Relaxed structures from a DFT study of these cases:
- the reaction Ru(tmm)(CO)3 → Ru(tmm)(CO)2* + CO (Ru(tmm)(CO)3 = tricarbonyl(trimethylenemethane)ruthenium) at a full inhibitor layer of aniline (bound by aniline + OH* → C6H6N* + H2O; 4.2 per nm²), less one molecule per cell, on amorphous HfO2 with 6.7 OH per nm²
- the reaction [C6H6N]* + Ru(tmm)(CO)3 → [C6H6N]Ru(tmm)(CO)2* + CO (Ru(tmm)(CO)3 = tricarbonyl(trimethylenemethane)ruthenium) at a full inhibitor layer of aniline (bound by aniline + OH* → C6H6N* + H2O; 4.2 per nm²), less one molecule per cell, on amorphous HfO2 with 6.7 OH per nm²
- tricarbonyl(trimethylenemethane)ruthenium adsorbed on a full inhibitor layer of aniline (bound by aniline + OH* → C6H6N* + H2O; 4.2 per nm²), less one molecule per cell, on amorphous HfO2 with 6.7 OH per nm²
- the reaction O-H* + Ru(tmm)(CO)3 → O-Ru(CO)3(tmm·H)* (Ru(tmm)(CO)3 = tricarbonyl(trimethylenemethane)ruthenium) at a full inhibitor layer of aniline (bound by aniline + OH* → C6H6N* + H2O; 4.2 per nm²), less one molecule per cell, on amorphous HfO2 with 6.7 OH per nm²
- the reaction [C6H6N]* + Ru(tmm)(CO)3 → [C6H6N]Ru(tmm)(CO)2* + CO (Ru(tmm)(CO)3 = tricarbonyl(trimethylenemethane)ruthenium) at a full inhibitor layer of aniline (bound by aniline + OH* → C6H6N* + H2O; 4.2 per nm²) on amorphous HfO2 with 6.7 OH per nm²
- the reaction Ru(tmm)(CO)3 → Ru(tmm)(CO)2* + CO (Ru(tmm)(CO)3 = tricarbonyl(trimethylenemethane)ruthenium) at a full inhibitor layer of aniline (bound by aniline + OH* → C6H6N* + H2O; 4.2 per nm²) on amorphous HfO2 with 6.7 OH per nm²
- tricarbonyl(trimethylenemethane)ruthenium adsorbed on a full inhibitor layer of aniline (bound by aniline + OH* → C6H6N* + H2O; 4.2 per nm²) on amorphous HfO2 with 6.7 OH per nm²
- the reaction O-H* + Ru(tmm)(CO)3 → O-Ru(CO)3(tmm·H)* (Ru(tmm)(CO)3 = tricarbonyl(trimethylenemethane)ruthenium) at a full inhibitor layer of aniline (bound by aniline + OH* → C6H6N* + H2O; 4.2 per nm²) on amorphous HfO2 with 6.7 OH per nm²

They can include metastable forms and reference structures, such as a clean host or a free molecule. Learned potentials proposed many of the starting structures, and made any amorphous part.

A slab (C37H45Hf28N5O61Ru), relaxed in r2SCAN+rVV10 with the first 49 atoms held:
177
Lattice="11.0452 0 0 -0.3012 10.8186 0 0 0 32.5" pbc="T T F"
H 3.936 6.808 6
O 4.147 7.473 6.655
H 0.503 1.544 7.021
H 2.618 3.776 7.005
O 1.034 0.885 7.479
O 1.971 3.436 7.627
H 6.892 8.544 7.691
O 1.544 9.102 7.87
O 9.528 8.735 8.066
Hf 3.057 7.979 8.209
H 4.377 10.627 8.22
O 2.018 6.307 8.3
O 4.565 9.685 8.312
O 6.901 8.257 8.61
Hf -0.088 9.996 8.559
O 10.165 4.413 8.75
Hf 2.333 1.742 8.914
O 4.261 1.958 8.916
Hf 1.026 4.792 8.981
H 6.879 6.044 8.958
O 9.872 0.572 9.287
O 6.962 5.309 9.578
O 7.571 2.533 9.751
Hf 8.725 8.243 9.782
O 1.72 0.124 9.932
Hf 5.617 9.168 10.042
O 1.548 3.061 10.13
Hf 8.717 4.309 10.109
O 3.958 7.954 10.117
Hf 5.618 2.347 10.356
O 9.403 6.454 10.389
O 10.53 9.066 10.431
O 5.564 0.263 10.567
Hf 8.797 1.012 10.78
O 7.66 9.826 10.836
O 0.983 5.385 10.872
O 5.046 4.194 10.951
O 6.887 7.56 10.973
O 9.74 2.813 11.216
Hf 6.206 5.764 11.69
O 1.466 8.172 11.661
Hf 0.733 10.249 11.7
Hf -0.152 6.857 11.828
Hf 0.517 3.438 11.92
O 7.726 4.499 11.956
O 4.279 2.079 12.061
O 6.846 1.814 12.203
Hf 3.387 7.977 12.179
O 5.192 9.052 12.168
O 9.965 0.188 12.262
O 1.005 1.494 12.351
O 4.18 6.128 12.351
Hf 5.152 0.294 12.648
O 10.274 5.036 12.581
O 2.789 10.184 12.557
Hf 4.047 3.953 12.817
O 9.397 8.111 12.792
Hf 7.377 8.694 12.757
O 2.074 4.045 13.151
O 6.748 6.889 13.479
O 6.699 10.461 13.507
Hf 7.476 3.155 13.568
O 5.806 4.342 13.618
O 0.434 9.918 13.724
O 0.365 6.87 13.906
Hf 10.777 1.071 13.986
O -0.051 3.153 14.186
O 8.851 1.756 14.298
O 3.003 8.098 14.261
O 4.458 0.023 14.568
Hf 10.23 5.145 14.561
O 3.868 2.81 14.787
O 8.282 4.698 14.83
Hf 10.144 8.615 14.751
Hf 2.221 10.073 14.78
O 6.493 1.908 14.947
O 7.93 8.751 14.878
H 5.682 4.964 15.018
O 1.575 1.231 15.084
Hf 1.879 3.345 15.094
Hf 7.9 0.157 15.169
O 3.226 5.236 15.218
Hf 7.473 6.657 15.376
Hf 1.893 6.796 15.363
O 9.616 10.541 15.381
O 9.482 6.824 15.6
O 0.756 5.018 15.78
O 0.946 8.632 15.836
Hf 4.851 1.491 15.905
O 5.805 5.39 15.939
O 6.524 0.156 16.711
H 7.556 3.42 16.68
N 3.103 10.695 16.864
Hf 4.16 4.86 17.037
O 2.555 3.451 17.143
H 3.87 10.057 17.092
H 0.83 0.537 17.233
N 6.866 7.446 17.242
N 2.762 6.703 17.395
H 5.905 7.234 17.485
H 3.489 7.42 17.467
H 6.305 10.431 17.515
H 9.431 8.09 17.615
N 5.129 2.859 17.691
C 7.556 3.251 17.748
H 2.228 2.836 17.815
H 9.657 3.621 17.939
H 0.571 5.318 17.997
C 2.794 0.285 18.07
C 1.445 0.662 18.115
C 7.358 8.373 18.129
C 8.73 8.669 18.206
H 4.434 2.555 18.375
C 6.36 2.949 18.403
C 8.74 3.373 18.466
C 1.923 6.897 18.525
C 0.805 6.086 18.723
N 4.972 5.595 18.843
H 5.948 5.876 18.87
H 5.441 8.791 19.028
C 6.498 9.054 19.021
C 9.207 9.608 19.105
H 4.596 0.118 19.239
H 10.276 9.777 19.157
C 3.546 0.401 19.253
C 0.891 1.169 19.288
H 10.887 1.447 19.291
H 3.08 8.527 19.307
C 2.212 7.893 19.457
H 2.963 4.056 19.668
C 6.383 2.772 19.79
C 8.757 3.196 19.846
C 0.019 6.256 19.853
C 6.987 10.005 19.91
C 8.344 10.303 19.949
H 10.198 5.622 19.99
C 4.422 5.586 20.119
H 5.454 2.577 20.316
C 2.979 0.88 20.426
C 1.646 1.28 20.449
H 9.68 3.301 20.404
C 3.357 4.725 20.43
C 7.568 2.896 20.501
H 9.024 0.233 20.633
C 1.429 8.053 20.588
H 6.3 10.518 20.576
O 8.095 6.648 20.754
C 0.332 7.227 20.796
H 5.678 7.13 20.919
C 4.889 6.424 21.145
H 3.584 0.949 21.323
H 1.683 8.822 21.31
H 1.2 1.651 21.363
H 7.556 2.766 21.577
C 2.782 4.711 21.691
C 8.149 7.211 21.747
H 10.775 7.338 21.688
H 1.949 4.045 21.884
C 4.326 6.392 22.41
C 3.267 5.536 22.699
O 10.34 10.158 22.807
C 9.542 9.368 23.032
H 4.707 7.06 23.175
O 5.787 9.801 23.235
C 6.72 9.14 23.313
Ru 8.259 8.023 23.479
H 2.821 5.521 23.686
H 9.744 5.603 23.763
H 7.29 5.399 24.031
C 9.699 6.528 24.325
C 7.309 6.325 24.592
H 10.651 6.955 24.614
H 6.388 6.592 25.096
C 8.548 6.793 25.132
C 8.5 8.102 25.707
H 9.425 8.561 26.033
H 7.606 8.406 26.235

A slab (C37H45Hf28N5O61Ru), relaxed in r2SCAN+rVV10 with the first 49 atoms held:
177
Lattice="11.0452 0 0 -0.3012 10.8186 0 0 0 32.5" pbc="T T F"
H 3.936 6.808 6
O 4.147 7.473 6.655
H 0.503 1.544 7.021
H 2.618 3.776 7.005
O 1.034 0.885 7.479
O 1.971 3.436 7.627
H 6.892 8.544 7.691
O 1.544 9.102 7.87
O 9.528 8.735 8.066
Hf 3.057 7.979 8.209
H 4.377 10.627 8.22
O 2.018 6.307 8.3
O 4.565 9.685 8.312
O 6.901 8.257 8.61
Hf -0.088 9.996 8.559
O 10.165 4.413 8.75
Hf 2.333 1.742 8.914
O 4.261 1.958 8.916
Hf 1.026 4.792 8.981
H 6.879 6.044 8.958
O 9.872 0.572 9.287
O 6.962 5.309 9.578
O 7.571 2.533 9.751
Hf 8.725 8.243 9.782
O 1.72 0.124 9.932
Hf 5.617 9.168 10.042
O 1.548 3.061 10.13
Hf 8.717 4.309 10.109
O 3.958 7.954 10.117
Hf 5.618 2.347 10.356
O 9.403 6.454 10.389
O 10.53 9.066 10.431
O 5.564 0.263 10.567
Hf 8.797 1.012 10.78
O 7.66 9.826 10.836
O 0.983 5.385 10.872
O 5.046 4.194 10.951
O 6.887 7.56 10.973
O 9.74 2.813 11.216
Hf 6.206 5.764 11.69
O 1.466 8.172 11.661
Hf 0.733 10.249 11.7
Hf -0.152 6.857 11.828
Hf 0.517 3.438 11.92
O 7.726 4.499 11.956
O 4.279 2.079 12.061
O 6.846 1.814 12.203
Hf 3.387 7.977 12.179
O 5.192 9.052 12.168
O 9.963 0.188 12.263
O 1.003 1.494 12.349
O 4.177 6.126 12.351
Hf 5.152 0.293 12.647
O 10.276 5.035 12.581
O 2.79 10.184 12.553
Hf 4.046 3.955 12.816
O 9.396 8.111 12.793
Hf 7.375 8.693 12.758
O 2.073 4.034 13.157
O 6.747 6.887 13.476
O 6.698 10.46 13.51
Hf 7.477 3.153 13.566
O 5.807 4.339 13.613
O 0.435 9.919 13.724
O 0.369 6.87 13.905
Hf 10.775 1.072 13.984
O -0.053 3.153 14.189
O 8.85 1.755 14.302
O 2.997 8.103 14.263
O 4.45 0.031 14.565
Hf 10.233 5.144 14.561
O 3.871 2.83 14.816
O 8.286 4.699 14.825
Hf 10.143 8.615 14.75
Hf 2.219 10.075 14.781
O 6.49 1.907 14.944
O 7.925 8.747 14.882
H 5.698 4.961 14.999
O 1.576 1.235 15.082
Hf 1.873 3.345 15.1
Hf 7.901 0.153 15.172
O 3.221 5.256 15.203
Hf 7.478 6.654 15.377
Hf 1.887 6.804 15.37
O 9.617 10.54 15.373
O 9.488 6.822 15.596
O 0.753 5.02 15.792
O 0.94 8.637 15.839
Hf 4.855 1.487 15.911
O 5.815 5.387 15.924
H 7.568 3.385 16.644
O 6.514 0.153 16.704
N 3.097 10.692 16.871
Hf 4.159 4.847 17
H 3.852 10.045 17.112
H 0.839 0.588 17.239
O 2.553 3.468 17.155
N 6.913 7.407 17.269
N 2.782 6.712 17.4
H 3.555 7.382 17.44
H 9.449 8.198 17.518
H 6.287 10.427 17.509
H 5.981 7.141 17.571
N 5.15 2.86 17.686
C 7.572 3.273 17.718
H 2.209 2.882 17.845
H 9.661 3.719 17.885
H 0.447 5.579 18.028
C 2.805 0.33 18.067
C 1.466 0.741 18.108
C 7.387 8.389 18.103
C 8.738 8.778 18.095
H 4.457 2.575 18.381
C 6.382 2.981 18.389
C 8.751 3.474 18.428
C 1.962 7.02 18.518
H 6.04 5.659 18.745
C 0.755 6.346 18.729
N 5.026 5.575 18.775
C 9.186 9.824 18.882
H 10.239 10.071 18.859
C 6.529 9.061 19.005
H 5.499 8.72 19.095
H 4.608 0.159 19.233
C 3.57 0.482 19.237
C 0.942 1.342 19.252
H 10.949 1.657 19.25
H 3.28 8.541 19.262
C 2.343 8.016 19.417
H 2.762 4.529 19.728
C 8.315 10.53 19.706
C 6.413 2.872 19.784
C 8.772 3.383 19.816
C -0.032 6.659 19.83
C 6.988 10.12 19.779
H 10.071 6.141 19.973
C 4.591 5.621 20.09
H 8.962 0.557 20.285
H 5.49 2.683 20.324
C 3.037 1.064 20.38
C 1.721 1.518 20.39
H 9.689 3.555 20.367
H 6.298 10.639 20.435
C 7.593 3.075 20.486
C 3.375 5.031 20.472
C 1.559 8.318 20.518
C 0.368 7.637 20.734
H 6.315 6.672 20.817
C 5.364 6.232 21.091
H 1.884 9.091 21.206
H 3.656 1.171 21.262
H 1.306 1.983 21.275
H 7.582 3.013 21.569
H 10.797 7.875 21.591
C 2.929 5.098 21.782
O 8.267 7.68 21.813
H 1.974 4.653 22.038
C 4.918 6.283 22.403
C 8.111 8.551 22.536
O 10.074 1.187 22.679
O 5.59 0.311 22.828
C 3.694 5.725 22.761
C 9.363 0.391 23.095
H 5.534 6.769 23.153
C 6.271 10.667 23.193
H 3.343 5.773 23.785
Ru 7.889 9.914 23.868
H 9.558 7.998 25.176
H 7.138 7.534 25.261
C 9.337 9.044 25.346
C 6.968 8.59 25.427
H 10.185 9.683 25.555
H 5.958 8.873 25.698
C 8.057 9.401 25.876
C 7.79 10.805 25.922
H 8.905 0.665 26.145
H 7.101 0.32 26.207

A slab (C37H45Hf28N5O61Ru), relaxed in r2SCAN+rVV10 with the first 49 atoms held:
177
Lattice="11.0452 0 0 -0.3012 10.8186 0 0 0 32.5" pbc="T T F"
H 3.936 6.808 6
O 4.147 7.473 6.655
H 0.503 1.544 7.021
H 2.618 3.776 7.005
O 1.034 0.885 7.479
O 1.971 3.436 7.627
H 6.892 8.544 7.691
O 1.544 9.102 7.87
O 9.528 8.735 8.066
Hf 3.057 7.979 8.209
H 4.377 10.627 8.22
O 2.018 6.307 8.3
O 4.565 9.685 8.312
O 6.901 8.257 8.61
Hf -0.088 9.996 8.559
O 10.165 4.413 8.75
Hf 2.333 1.742 8.914
O 4.261 1.958 8.916
Hf 1.026 4.792 8.981
H 6.879 6.044 8.958
O 9.872 0.572 9.287
O 6.962 5.309 9.578
O 7.571 2.533 9.751
Hf 8.725 8.243 9.782
O 1.72 0.124 9.932
Hf 5.617 9.168 10.042
O 1.548 3.061 10.13
Hf 8.717 4.309 10.109
O 3.958 7.954 10.117
Hf 5.618 2.347 10.356
O 9.403 6.454 10.389
O 10.53 9.066 10.431
O 5.564 0.263 10.567
Hf 8.797 1.012 10.78
O 7.66 9.826 10.836
O 0.983 5.385 10.872
O 5.046 4.194 10.951
O 6.887 7.56 10.973
O 9.74 2.813 11.216
Hf 6.206 5.764 11.69
O 1.466 8.172 11.661
Hf 0.733 10.249 11.7
Hf -0.152 6.857 11.828
Hf 0.517 3.438 11.92
O 7.726 4.499 11.956
O 4.279 2.079 12.061
O 6.846 1.814 12.203
Hf 3.387 7.977 12.179
O 5.192 9.052 12.168
O 9.964 0.187 12.262
O 1.003 1.493 12.349
O 4.176 6.126 12.35
Hf 5.151 0.294 12.647
O 10.276 5.036 12.58
O 2.79 10.182 12.554
Hf 4.046 3.956 12.814
O 9.399 8.109 12.79
Hf 7.378 8.696 12.755
O 2.074 4.036 13.158
O 6.746 6.89 13.473
O 6.696 10.462 13.507
Hf 7.475 3.154 13.568
O 5.805 4.341 13.61
O 0.435 9.919 13.725
O 0.37 6.87 13.907
Hf 10.776 1.072 13.985
O -0.052 3.153 14.189
O 8.85 1.755 14.294
O 2.997 8.102 14.267
O 4.451 0.036 14.565
Hf 10.231 5.144 14.56
O 3.872 2.829 14.82
O 8.284 4.696 14.826
Hf 10.142 8.617 14.75
Hf 2.222 10.073 14.78
O 6.492 1.91 14.949
O 7.931 8.753 14.871
H 5.682 4.972 15.005
O 1.578 1.236 15.08
Hf 1.873 3.344 15.103
Hf 7.9 0.156 15.168
O 3.225 5.259 15.216
Hf 7.473 6.654 15.368
Hf 1.883 6.803 15.378
O 9.616 10.543 15.377
O 9.483 6.822 15.592
O 0.752 5.02 15.787
O 0.94 8.636 15.843
Hf 4.855 1.488 15.916
O 5.807 5.394 15.925
O 6.522 0.154 16.708
H 7.531 3.444 16.679
N 3.103 10.682 16.864
Hf 4.15 4.847 17.017
H 3.862 10.038 17.1
H 0.835 0.548 17.219
O 2.535 3.469 17.159
N 6.899 7.448 17.235
N 2.739 6.679 17.434
H 5.939 7.247 17.493
H 3.489 7.37 17.516
H 6.308 10.434 17.516
H 9.47 8.101 17.556
N 5.117 2.86 17.704
C 7.542 3.268 17.746
H 2.208 2.865 17.842
H 9.638 3.668 17.92
H 0.478 5.389 18.026
C 2.796 0.298 18.062
C 1.453 0.697 18.094
C 7.406 8.383 18.104
C 8.776 8.694 18.14
H 4.423 2.558 18.391
C 6.354 2.947 18.409
C 8.729 3.404 18.455
H 6.093 5.786 18.638
C 1.894 6.914 18.553
N 5.093 5.63 18.732
C 0.736 6.155 18.747
C 6.562 9.071 19.006
C 9.26 9.686 18.977
H 10.326 9.876 18.99
H 5.514 8.78 19.062
H 4.59 0.126 19.243
C 3.548 0.438 19.242
C 0.913 1.276 19.24
H 10.917 1.578 19.231
H 3.105 8.506 19.335
C 2.209 7.91 19.478
H 2.82 4.607 19.699
C 6.393 2.752 19.793
C 8.76 3.223 19.835
C 7.056 10.079 19.826
C 8.406 10.412 19.8
C -0.066 6.382 19.858
H 10.078 5.793 19.989
C 4.759 5.494 20.067
H 5.475 2.537 20.33
H 9.087 0.389 20.426
C 2.997 0.997 20.387
C 1.678 1.441 20.389
H 9.684 3.34 20.389
C 7.582 2.892 20.495
C 3.538 4.918 20.455
H 6.382 10.608 20.49
C 1.407 8.129 20.588
H 6.609 6.304 20.806
C 0.267 7.359 20.789
C 5.649 5.879 21.086
H 3.607 1.102 21.277
H 1.249 1.888 21.277
H 1.679 8.906 21.295
H 7.579 2.763 21.572
H 10.686 7.521 21.658
C 3.215 4.754 21.793
H 8.653 8.581 22.044
H 2.257 4.319 22.055
H 6.836 8.395 22.214
C 5.327 5.695 22.421
O 10.099 1.307 22.695
C 7.787 8.589 22.694
C 4.106 5.137 22.79
O 5.547 0.807 22.874
C 9.317 0.646 23.21
H 6.043 5.985 23.182
C 6.485 0.348 23.346
H 3.856 4.998 23.835
C 7.936 8.275 24.079
H 10.064 8.693 24.084
Ru 7.74 10.349 24.089
H 5.796 8.282 24.43
C 9.158 8.716 24.676
C 6.764 8.488 24.871
C 8.051 0.485 25.747
H 9.285 8.606 25.746
H 6.834 8.377 25.946
O 8.052 1.02 26.758

A slab (C30H39Hf28N5O58), relaxed in r2SCAN+rVV10 with the first 49 atoms held:
160
Lattice="11.0452 0 0 -0.3012 10.8186 0 0 0 32.5" pbc="T T F"
H 3.936 6.808 6
O 4.147 7.473 6.655
H 0.503 1.544 7.021
H 2.618 3.776 7.005
O 1.034 0.885 7.479
O 1.971 3.436 7.627
H 6.892 8.544 7.691
O 1.544 9.102 7.869
O 9.528 8.735 8.066
Hf 3.057 7.979 8.209
H 4.377 10.627 8.22
O 2.018 6.307 8.3
O 4.565 9.685 8.312
O 6.901 8.257 8.61
Hf -0.088 9.996 8.559
O 10.165 4.413 8.75
Hf 2.333 1.742 8.914
O 4.261 1.958 8.916
Hf 1.026 4.792 8.981
H 6.879 6.044 8.958
O 9.872 0.572 9.287
O 6.962 5.309 9.578
O 7.571 2.533 9.751
Hf 8.725 8.243 9.782
O 1.72 0.124 9.932
Hf 5.617 9.168 10.042
O 1.548 3.061 10.13
Hf 8.717 4.309 10.109
O 3.958 7.954 10.117
Hf 5.618 2.347 10.356
O 9.403 6.454 10.389
O 10.53 9.066 10.431
O 5.564 0.263 10.567
Hf 8.797 1.012 10.78
O 7.66 9.826 10.836
O 0.983 5.385 10.872
O 5.046 4.194 10.951
O 6.887 7.56 10.973
O 9.74 2.813 11.216
Hf 6.206 5.764 11.69
O 1.466 8.172 11.661
Hf 0.733 10.249 11.7
Hf -0.152 6.857 11.828
Hf 0.517 3.438 11.92
O 7.726 4.499 11.956
O 4.279 2.079 12.061
O 6.846 1.814 12.203
Hf 3.387 7.977 12.179
O 5.192 9.052 12.168
O 9.963 0.186 12.262
O 1.003 1.493 12.349
O 4.178 6.126 12.35
Hf 5.152 0.293 12.647
O 10.275 5.036 12.581
O 2.79 10.182 12.555
Hf 4.046 3.956 12.814
O 9.399 8.109 12.789
Hf 7.378 8.697 12.754
O 2.074 4.036 13.156
O 6.747 6.892 13.473
O 6.695 10.461 13.509
Hf 7.475 3.154 13.569
O 5.805 4.34 13.613
O 0.435 9.918 13.724
O 0.369 6.87 13.908
Hf 10.775 1.072 13.985
O -0.054 3.152 14.188
O 8.849 1.754 14.297
O 2.996 8.1 14.266
O 4.452 0.033 14.566
Hf 10.229 5.145 14.56
Hf 10.143 8.616 14.749
O 3.871 2.827 14.817
O 8.282 4.699 14.826
Hf 2.222 10.071 14.778
O 7.935 8.756 14.867
O 6.491 1.905 14.95
H 5.687 4.976 15.003
O 1.576 1.234 15.082
Hf 1.873 3.342 15.1
Hf 7.9 0.154 15.171
O 3.227 5.258 15.211
Hf 7.471 6.664 15.371
Hf 1.884 6.802 15.379
O 9.618 10.543 15.379
O 9.481 6.825 15.596
O 0.753 5.018 15.782
O 0.941 8.635 15.842
Hf 4.853 1.487 15.914
O 5.809 5.4 15.925
H 7.522 3.44 16.65
O 6.528 0.154 16.72
N 3.104 10.678 16.865
Hf 4.152 4.846 17.011
H 3.866 10.038 17.099
H 0.831 0.523 17.222
O 2.537 3.462 17.155
N 6.872 7.49 17.218
N 2.73 6.665 17.435
H 5.916 7.27 17.477
H 3.477 7.358 17.527
H 9.435 8.188 17.528
H 6.307 10.425 17.521
N 5.119 2.859 17.698
C 7.543 3.266 17.716
H 2.208 2.864 17.84
H 9.64 3.668 17.867
H 0.459 5.379 18.003
C 2.795 0.287 18.064
C 1.449 0.674 18.097
C 7.375 8.398 18.121
C 8.74 8.727 18.162
H 4.43 2.562 18.392
C 6.362 2.948 18.391
C 8.737 3.404 18.412
C 1.871 6.902 18.544
H 6.093 5.811 18.636
N 5.095 5.636 18.72
C 0.706 6.148 18.723
H 5.486 8.726 19.111
C 6.531 9.027 19.067
C 9.226 9.647 19.076
H 10.292 9.835 19.1
H 4.591 0.124 19.243
C 3.547 0.428 19.243
C 0.903 1.241 19.246
H 10.903 1.531 19.24
H 3.078 8.488 19.342
C 2.174 7.9 19.471
H 2.831 4.575 19.664
C 6.415 2.755 19.774
C 8.781 3.226 19.791
C -0.12 6.395 19.812
H 10.014 5.818 19.924
C 7.03 9.953 19.976
C 8.38 10.285 19.978
C 4.743 5.513 20.052
H 5.5 2.545 20.319
H 9.71 3.354 20.334
C 2.99 0.974 20.392
C 1.666 1.405 20.397
C 3.527 4.916 20.427
C 7.611 2.898 20.464
C 1.35 8.134 20.56
H 9.07 0.191 20.682
C 0.196 7.38 20.74
H 6.357 10.417 20.689
H 6.551 6.395 20.811
C 5.601 5.942 21.08
H 3.598 1.079 21.283
H 1.235 1.846 21.287
H 1.614 8.913 21.267
H 7.618 2.769 21.541
H 10.582 7.573 21.578
C 3.18 4.774 21.761
H 2.226 4.324 22.013
C 5.254 5.783 22.411
C 4.038 5.204 22.768
H 5.941 6.119 23.18
H 3.767 5.09 23.81

A slab (C30H39Hf28N5O58), relaxed in r2SCAN+rVV10 with the first 49 atoms held:
160
Lattice="11.0452 0 0 -0.3012 10.8186 0 0 0 32.5" pbc="T T F"
H 3.936 6.808 6
O 4.147 7.473 6.655
H 0.503 1.544 7.021
H 2.618 3.776 7.005
O 1.034 0.885 7.479
O 1.971 3.436 7.627
H 6.892 8.544 7.691
O 1.544 9.102 7.869
O 9.528 8.735 8.066
Hf 3.057 7.979 8.209
H 4.377 10.627 8.22
O 2.018 6.307 8.3
O 4.565 9.685 8.312
O 6.901 8.257 8.61
Hf -0.088 9.996 8.559
O 10.165 4.413 8.75
Hf 2.333 1.742 8.914
O 4.261 1.958 8.916
Hf 1.026 4.792 8.981
H 6.879 6.044 8.958
O 9.872 0.572 9.287
O 6.962 5.309 9.578
O 7.571 2.533 9.751
Hf 8.725 8.243 9.782
O 1.72 0.124 9.932
Hf 5.617 9.168 10.042
O 1.548 3.061 10.13
Hf 8.717 4.309 10.109
O 3.958 7.954 10.117
Hf 5.618 2.347 10.356
O 9.403 6.454 10.389
O 10.53 9.066 10.431
O 5.564 0.263 10.567
Hf 8.797 1.012 10.78
O 7.66 9.826 10.836
O 0.983 5.385 10.872
O 5.046 4.194 10.951
O 6.887 7.56 10.973
O 9.74 2.813 11.216
Hf 6.206 5.764 11.69
O 1.466 8.172 11.661
Hf 0.733 10.249 11.7
Hf -0.152 6.857 11.828
Hf 0.517 3.438 11.92
O 7.726 4.499 11.956
O 4.279 2.079 12.061
O 6.846 1.814 12.203
Hf 3.387 7.977 12.179
O 5.192 9.052 12.168
O 9.961 0.187 12.263
O 1.002 1.493 12.349
O 4.178 6.127 12.351
Hf 5.152 0.294 12.648
O 10.276 5.036 12.581
O 2.79 10.182 12.554
Hf 4.046 3.955 12.815
O 9.398 8.109 12.789
Hf 7.378 8.697 12.755
O 2.074 4.038 13.155
O 6.746 6.892 13.475
O 6.696 10.461 13.511
Hf 7.474 3.154 13.569
O 5.805 4.341 13.611
O 0.434 9.918 13.724
O 0.367 6.871 13.909
Hf 10.774 1.071 13.985
O -0.055 3.152 14.186
O 8.848 1.754 14.302
O 2.995 8.1 14.265
O 4.451 0.031 14.566
Hf 10.228 5.146 14.56
Hf 10.143 8.616 14.748
O 3.87 2.827 14.81
O 8.283 4.698 14.824
Hf 2.22 10.071 14.779
O 6.487 1.907 14.947
O 7.934 8.755 14.87
H 5.688 4.971 15.005
O 1.575 1.234 15.081
Hf 1.872 3.342 15.099
Hf 7.899 0.154 15.173
O 3.225 5.259 15.213
Hf 7.471 6.664 15.372
Hf 1.884 6.802 15.379
O 9.617 10.542 15.379
O 9.481 6.825 15.598
O 0.752 5.017 15.784
O 0.941 8.637 15.842
Hf 4.851 1.488 15.912
O 5.81 5.395 15.926
H 7.533 3.419 16.638
O 6.52 0.157 16.717
N 3.1 10.682 16.865
Hf 4.153 4.848 17.013
H 3.861 10.041 17.102
H 0.824 0.515 17.223
O 2.543 3.456 17.15
N 6.867 7.48 17.221
N 2.734 6.674 17.435
H 5.918 7.24 17.486
H 3.486 7.363 17.524
H 9.42 8.21 17.529
H 6.297 10.429 17.519
N 5.128 2.865 17.692
C 7.553 3.265 17.706
H 2.205 2.865 17.838
H 9.651 3.664 17.855
H 0.444 5.417 17.995
C 2.791 0.297 18.062
C 1.443 0.678 18.095
C 7.356 8.402 18.116
C 8.717 8.752 18.151
H 4.439 2.568 18.388
C 6.37 2.963 18.385
C 8.745 3.415 18.402
C 1.872 6.925 18.539
N 5.08 5.627 18.737
H 6.081 5.793 18.684
C 0.697 6.188 18.713
H 5.463 8.715 19.102
C 6.504 9.027 19.056
C 9.19 9.693 19.05
H 10.251 9.902 19.066
H 4.59 0.153 19.239
C 3.545 0.452 19.239
C 0.898 1.255 19.239
H 10.897 1.543 19.231
H 3.096 8.496 19.342
C 2.182 7.922 19.464
H 2.818 4.523 19.616
C 6.418 2.801 19.773
C 8.786 3.265 19.785
C -0.134 6.448 19.796
H 9.993 5.88 19.904
C 8.335 10.329 19.946
C 6.991 9.974 19.952
C 4.672 5.547 20.057
H 5.501 2.605 20.319
H 9.715 3.401 20.327
C 2.988 1.008 20.383
C 1.663 1.434 20.386
C 3.458 4.928 20.397
C 7.613 2.955 20.463
C 1.354 8.171 20.547
H 9.012 0.254 20.637
C 0.189 7.433 20.721
H 6.312 10.434 20.662
H 6.411 6.52 20.866
C 5.463 6.048 21.105
H 3.597 1.124 21.273
H 1.232 1.882 21.273
H 1.623 8.948 21.254
H 7.618 2.85 21.541
H 10.576 7.635 21.558
C 3.036 4.848 21.714
H 2.081 4.386 21.937
C 5.043 5.949 22.422
C 3.824 5.356 22.742
H 5.675 6.344 23.21
H 3.496 5.291 23.771
